Relaxed structures: Fd-3m PrMg2(100) on Im-3m K(100)

4 cells of PrMg2(100) on 5 of K(100), with [01-1] along [02-1]; the film is strained by −3.5% and −3.5% in the plane and +2.4% along its normal. The learned potential PET-MAD placed the film on the substrate, for up to three pairs of terminations. DFT then relaxed up to 6 Å on each side of the interface, with the rest of the substrate held and the rest of the film rigid, and the same atoms of each slab alone.

The interface (25 K, 48 Mg and 24 Pr atoms), relaxed in r2SCAN+rVV10:
97
Lattice="5.304 10.608 0 -10.608 5.304 0 0 0 38.4" pbc="T T F"
K -10.607 5.303 7.204
K -5.303 5.303 7.204
K 0.001 5.303 7.204
K -5.303 10.607 7.204
K 0.001 10.607 7.204
K -2.651 2.647 9.853
K -7.955 7.951 9.853
K -2.651 7.951 9.853
K 2.653 7.951 9.853
K -2.651 13.255 9.853
K 0 0 12.502
K -5.304 5.304 12.502
K 0 5.304 12.502
K -5.304 10.608 12.502
K 0 10.608 12.502
K -7.662 7.362 15.233
K -2.994 13.795 15.183
K -2.698 2.643 15.445
K 0.05 8.015 15.831
K -3.622 9.412 16.134
K -6.965 11.728 16.103
K -4.255 5.997 17.454
K 4.158 9.895 17.459
K 0.941 3.896 17.656
K -1.043 12.062 17.686
Mg -6.033 9.285 19.143
Mg -4.66 11.957 19.148
Mg -7.392 6.638 19.238
Mg -3.309 14.615 19.233
Mg -0.786 6.688 19.272
Mg 0.677 9.262 19.295
Mg -2.086 3.959 19.391
Mg 1.996 11.982 19.389
Pr 2.613 6.649 20.438
Pr -2.71 9.298 20.448
Pr -0.033 1.354 20.606
Pr -5.37 3.989 20.614
Mg -5.362 7.32 21.448
Mg -5.34 13.931 21.444
Mg -0.047 4.681 21.505
Mg -2.707 5.992 21.526
Mg -7.995 8.653 21.465
Mg 2.614 9.953 21.528
Mg -0.045 11.269 21.512
Mg -2.706 12.599 21.468
Pr -7.999 5.32 22.52
Pr -5.351 10.626 22.503
Pr -2.696 2.668 22.597
Pr -0.046 7.972 22.573
Mg 0.629 2.672 23.738
Mg -4.703 5.33 23.738
Mg 1.956 5.328 23.704
Mg -3.374 7.988 23.706
Mg 3.281 7.958 23.704
Mg -2.049 10.619 23.707
Mg 4.611 10.617 23.737
Mg -0.722 13.275 23.74
Pr -1.372 5.322 24.873
Pr -6.676 7.974 24.873
Pr 1.28 10.626 24.873
Pr -4.024 13.278 24.873
Mg -1.372 2.007 25.985
Mg -4.024 3.333 25.985
Mg -6.676 4.659 25.985
Mg -9.328 5.985 25.985
Mg 1.28 7.311 25.985
Mg -1.372 8.637 25.985
Mg -4.024 9.963 25.985
Mg -6.676 11.289 25.985
Pr 1.277 3.996 27.048
Pr -4.027 6.648 27.048
Pr 3.93 9.3 27.048
Pr -1.375 11.952 27.048
Mg -2.039 3.992 28.203
Mg -7.343 6.644 28.203
Mg -0.707 6.648 28.202
Mg -6.011 9.3 28.202
Mg 0.613 9.296 28.203
Mg -4.691 11.948 28.203
Mg 1.946 11.952 28.202
Mg -3.359 14.604 28.202
Pr -0.054 1.34 29.343
Pr -5.358 3.992 29.343
Pr 2.598 6.644 29.343
Pr -2.706 9.296 29.343
Mg -0.037 4.647 30.448
Mg -2.72 5.99 30.447
Mg -5.341 7.299 30.448
Mg -8.024 8.642 30.447
Mg 2.615 9.951 30.448
Mg -0.068 11.294 30.447
Mg -2.689 12.603 30.448
Mg -5.372 13.946 30.447
Pr -2.695 2.659 31.268
Pr -7.999 5.311 31.268
Pr -0.043 7.962 31.268
Pr -5.346 10.614 31.268

The strained slab of Fd-3m PrMg2(100) alone (48 Mg and 24 Pr atoms), relaxed in r2SCAN+rVV10:
72
Lattice="5.304 10.608 0 -10.608 5.304 0 0 0 25.6" pbc="T T F"
Mg -2.033 3.979 6.857
Mg -7.338 6.632 6.858
Mg -0.702 6.651 6.857
Mg -6.007 9.303 6.858
Mg 0.615 9.285 6.857
Mg -4.689 11.937 6.858
Mg 1.953 11.954 6.857
Mg -3.352 14.605 6.857
Pr -5.35 3.991 7.949
Pr 2.607 6.643 7.949
Pr -2.699 9.296 7.947
Pr -0.043 1.338 7.95
Mg -0.033 4.649 9.015
Mg -2.707 5.985 9.013
Mg -5.338 7.301 9.016
Mg -8.01 8.637 9.015
Mg 2.618 9.952 9.015
Mg -0.055 11.289 9.013
Mg -2.686 12.604 9.016
Mg -5.358 13.94 9.015
Pr -2.698 2.666 10.041
Pr -8.001 5.317 10.04
Pr -0.046 7.97 10.04
Pr -5.35 10.621 10.042
Mg 0.613 2.657 11.208
Mg -4.69 5.309 11.207
Mg 1.946 5.325 11.208
Mg -3.358 7.977 11.208
Mg 3.264 7.962 11.208
Mg -2.039 10.613 11.208
Mg 4.599 10.629 11.208
Mg -0.705 13.281 11.208
Pr -1.372 5.317 12.347
Pr -6.676 7.969 12.347
Pr 1.28 10.621 12.347
Pr -4.024 13.273 12.347
Mg -1.372 2.002 13.459
Mg -4.024 3.328 13.459
Mg -6.677 4.654 13.459
Mg -9.329 5.98 13.459
Mg 1.28 7.306 13.459
Mg -1.372 8.632 13.459
Mg -4.024 9.958 13.459
Mg -6.676 11.284 13.459
Pr 1.277 3.992 14.522
Pr -4.027 6.644 14.522
Pr 3.929 9.296 14.522
Pr -1.375 11.948 14.522
Mg -2.039 3.988 15.678
Mg -7.343 6.64 15.678
Mg -0.707 6.643 15.677
Mg -6.011 9.295 15.677
Mg 0.613 9.292 15.678
Mg -4.691 11.944 15.678
Mg 1.945 11.947 15.677
Mg -3.359 14.599 15.677
Pr -0.054 1.336 16.818
Pr -5.358 3.988 16.818
Pr 2.598 6.64 16.818
Pr -2.706 9.292 16.818
Mg -0.037 4.643 17.923
Mg -2.72 5.985 17.921
Mg -5.341 7.295 17.923
Mg -8.024 8.637 17.921
Mg 2.615 9.947 17.923
Mg -0.068 11.289 17.921
Mg -2.689 12.599 17.923
Mg -5.372 13.941 17.921
Pr -2.695 2.654 18.743
Pr -7.999 5.306 18.743
Pr -0.043 7.958 18.743
Pr -5.347 10.61 18.743

The interface (25 K, 48 Mg and 24 Pr atoms), relaxed in r2SCAN+rVV10:
97
Lattice="5.304 10.608 0 -10.608 5.304 0 0 0 38.4" pbc="T T F"
K -10.607 5.303 6.844
K -5.303 5.303 6.844
K 0.001 5.303 6.844
K -5.303 10.607 6.844
K 0.001 10.607 6.844
K -2.651 2.647 9.493
K -7.955 7.951 9.493
K -2.651 7.951 9.493
K 2.653 7.951 9.493
K -2.651 13.255 9.493
K 0 0 12.141
K -5.304 5.304 12.141
K 0 5.304 12.141
K -5.304 10.608 12.141
K 0 10.608 12.141
K -8.092 7.677 14.63
K 2.809 8.305 14.602
K -2.595 13.374 14.945
K -2.468 2.428 15.052
K -3.936 9.23 15.882
K -0.934 6.486 16.132
K -10.382 5.203 17.009
K -7.638 10.605 17.061
K -4.61 5.151 17.402
K -0.365 10.721 17.444
Mg 0.054 3.396 18.474
Mg -7.539 7.162 18.522
Mg -4.715 12.352 18.503
Mg 2.661 8.689 18.555
Pr -2.393 1.349 19.768
Pr -7.66 3.889 19.773
Pr 0.272 6.565 19.846
Pr -5.03 9.169 19.802
Mg -3.035 6.547 20.593
Mg -1.721 9.238 20.608
Mg -5.692 14.524 20.648
Mg -4.375 3.926 20.736
Mg -9.685 6.581 20.669
Mg -8.355 9.225 20.696
Mg -6.997 11.875 20.676
Mg -0.389 11.884 20.756
Pr -1.03 3.919 21.787
Pr -6.374 6.571 21.776
Pr 1.625 9.228 21.778
Pr -3.719 11.885 21.784
Mg -1.054 0.611 22.93
Mg -9.019 4.59 22.927
Mg -1.051 7.244 22.922
Mg -3.716 8.562 22.917
Mg -6.359 9.887 22.939
Mg -3.692 1.936 22.959
Mg -6.378 3.271 22.965
Mg 1.605 5.918 22.954
Pr -3.716 5.268 24.018
Pr -1.071 10.55 24.02
Pr -9.025 7.909 24.059
Pr -6.37 13.212 24.057
Mg -1.722 2.603 25.198
Mg -7.026 5.255 25.198
Mg -0.396 5.255 25.198
Mg -5.7 7.907 25.198
Mg 0.93 7.907 25.198
Mg -4.374 10.559 25.198
Mg 2.256 10.559 25.198
Mg -3.048 13.211 25.198
Pr -5.041 2.602 26.242
Pr -10.346 5.254 26.242
Pr -2.389 7.906 26.242
Pr -7.693 10.558 26.242
Mg 0.271 3.261 27.403
Mg -2.385 4.587 27.42
Mg -5.033 5.913 27.403
Mg -7.689 7.239 27.42
Mg 2.923 8.565 27.403
Mg 0.267 9.891 27.42
Mg -2.381 11.217 27.403
Mg -5.037 12.543 27.42
Pr -2.421 1.291 28.572
Pr -7.725 3.943 28.572
Pr 0.231 6.595 28.572
Pr -5.072 9.247 28.572
Mg -4.383 3.918 29.637
Mg -9.687 6.57 29.637
Mg -3.053 6.579 29.641
Mg -8.357 9.231 29.641
Mg -1.731 9.222 29.637
Mg -7.035 11.874 29.637
Mg -0.401 11.883 29.641
Mg -5.705 14.535 29.641
Pr -1.026 3.9 30.612
Pr -6.33 6.552 30.612
Pr 1.626 9.204 30.612
Pr -3.678 11.856 30.612
Mg -3.492 1.817 31.648
Mg -8.796 4.469 31.648
Mg -0.84 7.121 31.648
Mg -6.144 9.773 31.648

The strained slab of Fd-3m PrMg2(100) alone (48 Mg and 24 Pr atoms), relaxed in r2SCAN+rVV10:
72
Lattice="5.304 10.608 0 -10.608 5.304 0 0 0 26.88" pbc="T T F"
Mg -7.614 7.223 6.992
Mg 2.872 8.611 7
Mg -4.824 12.459 7.049
Mg 0.1 3.369 7.053
Pr -2.371 1.273 8.114
Pr -7.647 3.95 8.116
Pr 0.294 6.604 8.114
Pr -5.013 9.215 8.117
Mg -4.342 3.953 8.941
Mg -3.032 6.574 8.944
Mg -1.695 9.259 8.944
Mg -0.383 11.88 8.946
Mg -9.68 6.58 9.097
Mg -8.337 9.266 9.097
Mg -6.994 11.866 9.093
Mg -5.651 14.553 9.093
Pr -6.328 6.584 10.11
Pr 1.617 9.242 10.125
Pr -1.051 3.945 10.166
Pr -3.665 11.883 10.163
Mg -1.059 0.628 11.299
Mg -3.69 1.944 11.251
Mg -6.341 3.286 11.26
Mg -8.974 4.6 11.296
Mg 1.599 5.943 11.3
Mg -1.032 7.259 11.251
Mg -3.697 8.575 11.259
Mg -6.327 9.892 11.296
Pr -3.691 5.266 12.339
Pr -1.044 10.572 12.331
Pr -9.016 7.928 12.379
Pr -6.346 13.223 12.374
Mg -1.702 2.616 13.534
Mg -7.006 5.268 13.534
Mg -0.376 5.268 13.534
Mg -5.68 7.92 13.534
Mg 0.95 7.92 13.534
Mg -4.354 10.572 13.534
Mg 2.276 10.572 13.534
Mg -3.028 13.224 13.534
Pr -5.022 2.616 14.579
Pr -10.326 5.268 14.579
Pr -2.369 7.92 14.579
Pr -7.674 10.572 14.579
Mg 0.291 3.274 15.74
Mg -5.013 5.926 15.74
Mg 2.943 8.578 15.74
Mg -2.361 11.23 15.74
Mg -2.365 4.6 15.756
Mg -7.669 7.252 15.756
Mg 0.287 9.904 15.756
Mg -5.017 12.556 15.756
Pr -2.401 1.304 16.909
Pr -7.705 3.957 16.909
Pr 0.251 6.609 16.909
Pr -5.053 9.261 16.909
Mg -4.363 3.931 17.974
Mg -9.667 6.583 17.974
Mg -3.033 6.592 17.978
Mg -8.337 9.244 17.978
Mg -1.711 9.235 17.974
Mg -7.015 11.887 17.974
Mg -0.381 11.896 17.978
Mg -5.685 14.548 17.978
Pr -1.006 3.913 18.948
Pr -6.31 6.565 18.948
Pr 1.646 9.217 18.948
Pr -3.658 11.869 18.948
Mg -3.472 1.83 19.985
Mg -8.776 4.482 19.985
Mg -0.82 7.134 19.985
Mg -6.124 9.786 19.985

The interface (25 K, 48 Mg and 24 Pr atoms), relaxed in r2SCAN+rVV10:
97
Lattice="5.304 10.608 0 -10.608 5.304 0 0 0 38.4" pbc="T T F"
K -10.607 5.303 7.047
K -5.303 5.303 7.047
K 0.001 5.303 7.047
K -5.303 10.607 7.047
K 0.001 10.607 7.047
K -2.651 2.647 9.697
K -7.955 7.951 9.697
K -2.651 7.951 9.697
K 2.653 7.951 9.697
K -2.651 13.255 9.697
K 0 0 12.345
K -5.304 5.304 12.345
K 0 5.304 12.345
K -5.304 10.608 12.345
K 0 10.608 12.345
K -3.017 8.02 14.584
K 2.922 7.794 15.039
K -7.728 8.366 14.95
K -2.709 13.126 15.007
K 1.909 12.108 16.329
K -1.198 4.817 16.658
K -5.735 5.047 17.198
K -9.88 6.219 17.336
K -0.239 8.809 17.302
K -4.998 10.709 17.317
Pr 1.741 4.641 19.461
Pr -3.593 7.271 19.547
Pr 3.898 9.159 19.478
Pr -1.203 12.167 19.497
Mg -3.054 1.642 20.148
Mg -8.442 4.334 20.223
Mg -1.754 4.342 20.229
Mg -7.069 7.019 20.192
Mg -0.393 7.01 20.404
Mg 0.812 9.646 20.49
Mg -5.729 9.675 20.525
Mg -4.427 12.251 20.462
Pr -5.071 4.348 21.44
Pr 0.217 1.69 21.475
Pr -2.438 9.658 21.636
Pr 2.87 6.972 21.665
Mg 0.222 4.979 22.585
Mg -2.436 6.316 22.603
Mg -5.089 7.62 22.613
Mg -7.761 8.954 22.607
Mg 2.883 10.318 22.588
Mg 0.226 11.683 22.602
Mg -2.415 12.994 22.602
Mg -5.099 14.304 22.585
Pr -2.428 3.014 23.663
Pr -7.748 5.668 23.677
Pr 0.208 8.32 23.713
Pr -5.08 10.971 23.744
Mg -0.445 0.366 24.855
Mg -5.749 3.018 24.855
Mg 0.881 3.018 24.855
Mg -4.423 5.67 24.855
Mg 2.207 5.67 24.855
Mg -3.097 8.322 24.855
Mg 3.533 8.322 24.855
Mg -1.771 10.974 24.855
Pr -1.108 5.67 25.967
Pr -6.412 8.322 25.967
Pr 1.544 10.974 25.967
Pr -3.76 13.626 25.967
Mg -1.107 2.352 27.084
Mg -3.766 3.678 27.077
Mg -6.411 5.004 27.084
Mg -9.07 6.33 27.077
Mg 1.546 7.656 27.084
Mg -1.114 8.982 27.077
Mg -3.759 10.308 27.084
Mg -6.418 11.634 27.077
Pr 1.538 4.344 28.257
Pr -3.766 6.996 28.257
Pr 4.19 9.648 28.257
Pr -1.114 12.3 28.257
Mg -3.097 1.696 29.282
Mg -8.401 4.348 29.282
Mg -1.779 4.337 29.282
Mg -7.083 6.989 29.282
Mg -0.445 7 29.282
Mg 0.873 9.641 29.282
Mg -5.749 9.652 29.282
Mg -4.431 12.293 29.282
Pr 0.208 1.688 30.386
Pr -5.096 4.34 30.386
Pr 2.86 6.992 30.386
Pr -2.444 9.644 30.386
Mg 0.208 5.005 31.435
Mg -2.431 6.336 31.439
Mg -5.096 7.657 31.435
Mg -7.735 8.988 31.439
Mg 2.86 10.309 31.435
Mg 0.221 11.64 31.439
Mg -2.444 12.961 31.435
Mg -5.083 14.292 31.439

The strained slab of Fd-3m PrMg2(100) alone (48 Mg and 24 Pr atoms), relaxed in r2SCAN+rVV10:
72
Lattice="5.304 10.608 0 -10.608 5.304 0 0 0 25.6" pbc="T T F"
Pr 1.527 4.383 6.825
Pr -3.778 7.03 6.828
Pr 4.175 9.676 6.826
Pr -1.127 12.336 6.824
Mg -3.1 1.758 7.619
Mg -1.808 4.343 7.615
Mg -8.405 4.411 7.621
Mg -7.113 6.996 7.618
Mg -0.447 7.064 7.62
Mg 0.842 9.649 7.618
Mg -5.753 9.717 7.62
Mg -4.459 12.3 7.619
Pr 0.199 1.728 8.846
Pr -5.108 4.377 8.839
Pr 2.848 7.03 8.841
Pr -2.453 9.683 8.847
Mg 0.207 5.039 9.872
Mg -2.466 6.368 9.87
Mg -5.099 7.686 9.872
Mg -7.767 9.027 9.87
Mg 2.857 10.339 9.872
Mg 0.188 11.678 9.871
Mg -2.445 12.995 9.873
Mg -5.118 14.326 9.87
Pr -2.452 3.049 10.999
Pr -7.765 5.706 11.001
Pr 0.19 8.359 11.002
Pr -5.103 11.005 11.002
Mg -0.467 0.401 12.141
Mg -5.771 3.053 12.141
Mg 0.859 3.053 12.141
Mg -4.445 5.705 12.141
Mg 2.185 5.705 12.141
Mg -3.119 8.357 12.141
Mg 3.511 8.357 12.141
Mg -1.793 11.009 12.141
Pr -1.13 5.705 13.253
Pr -6.434 8.357 13.253
Pr 1.522 11.009 13.253
Pr -3.782 13.661 13.253
Mg -1.128 2.387 14.37
Mg -3.788 3.713 14.363
Mg -6.432 5.039 14.37
Mg -9.092 6.365 14.363
Mg 1.524 7.691 14.37
Mg -1.136 9.017 14.363
Mg -3.78 10.343 14.37
Mg -6.44 11.669 14.363
Pr 1.516 4.379 15.543
Pr -3.788 7.031 15.543
Pr 4.168 9.683 15.543
Pr -1.136 12.335 15.543
Mg -3.119 1.731 16.568
Mg -8.423 4.383 16.568
Mg -1.801 4.372 16.568
Mg -7.105 7.024 16.568
Mg -0.467 7.035 16.568
Mg -5.771 9.687 16.568
Mg 0.851 9.676 16.568
Mg -4.453 12.328 16.568
Pr 0.187 1.723 17.672
Pr -5.117 4.375 17.672
Pr 2.839 7.027 17.672
Pr -2.466 9.679 17.672
Mg 0.186 5.04 18.721
Mg -2.453 6.371 18.725
Mg -5.118 7.692 18.721
Mg -7.757 9.023 18.725
Mg 2.838 10.344 18.721
Mg 0.199 11.675 18.725
Mg -2.466 12.996 18.721
Mg -5.105 14.327 18.725
